Relaxed point defects in SnWO4 (Pnna)

Each is one defect in a periodic cell, named by the atoms that it adds and removes. Nearby atoms may have rearranged, and its site needn't be the most stable one. Unless it was free, the lattice is the bulk crystal's, which may come from another functional.

One Sn vacancy (O64Sn15W16), relaxed in r2SCAN:
95
Lattice="-11.2578 0 0 16.8866 0 10.035 0 11.7135 0" pbc="T T T"
O -6.298 3.515 0.06
O -0.689 3.51 0.064
O -7.758 8.202 0.066
O -2.148 8.198 0.062
O -2.249 1.249 0.51
O -0.65 10.441 0.548
O -6.197 10.464 0.508
O -7.795 1.271 0.55
Sn -4.224 -0.001 1.037
W -7.522 2.918 1.251
W -1.898 2.942 1.259
W -6.547 8.771 1.259
W -0.923 8.795 1.251
Sn -4.222 5.857 1.438
Sn 1.406 5.857 1.423
O -2.294 4.634 2.003
O 3.331 4.649 2.009
O -6.15 7.08 2.004
O -0.517 7.064 2.009
O -3.581 2.406 2.504
O 2.082 2.393 2.541
O -4.862 9.307 2.502
O 0.732 9.321 2.538
O -6.387 2.409 2.562
O -0.781 2.389 2.554
O -2.056 9.305 2.563
O 3.596 9.325 2.556
O 0.518 4.616 2.991
O -5.111 4.65 3.014
O -3.333 7.063 3.014
O 2.295 7.098 2.99
Sn 4.211 5.834 3.555
Sn -1.397 5.879 3.555
W 0.889 2.923 3.733
W 1.923 8.791 3.732
W -4.75 2.938 3.752
W -3.695 8.775 3.752
Sn -1.37 0.017 3.907
Sn 4.18 11.695 3.907
O 0.514 1.227 4.524
O 6.17 1.25 4.527
O -3.358 10.464 4.527
O 2.298 10.487 4.523
O 2.007 3.53 5.02
O 4.848 3.506 5.036
O 7.66 3.532 5.01
O -2.038 8.207 5.038
O 0.804 8.184 5.018
O 6.408 8.182 5.008
O -0.774 3.498 5.051
O 3.584 8.215 5.053
O 3.337 1.26 5.499
O 8.978 1.257 5.501
O -0.526 10.453 5.499
O 5.09 10.456 5.501
Sn 1.406 0 6.093
Sn 7.035 0 6.071
W 3.652 2.948 6.245
W 10.418 8.765 6.245
W 9.296 2.94 6.257
W 4.774 8.773 6.257
Sn 1.407 5.856 6.595
Sn 7.036 5.856 6.616
O 3.242 4.718 6.975
O 8.879 4.71 6.991
O 5.193 7.003 6.99
O 10.83 6.995 6.974
O 1.983 2.417 7.467
O 7.629 2.411 7.466
O 6.443 9.302 7.464
O 12.089 9.296 7.465
O 4.767 2.488 7.554
O 10.412 2.47 7.572
O 3.66 9.243 7.574
O 9.305 9.224 7.556
O 6.108 4.664 8.005
O 11.758 4.66 8
O 7.963 7.049 8.005
O 2.313 7.053 8
Sn 4.223 5.851 8.578
Sn 9.849 5.862 8.578
W 6.539 2.912 8.805
W 12.143 2.916 8.798
W 7.531 8.801 8.804
W 13.185 8.797 8.797
Sn 4.427 0.044 9.033
Sn 9.641 11.668 9.033
O 11.847 1.244 9.504
O 6.15 1.295 9.455
O 7.919 10.417 9.456
O 13.481 10.469 9.506
O 7.764 3.483 9.987
O 13.376 3.483 9.969
O 6.305 8.228 9.985
O 11.951 8.229 9.966
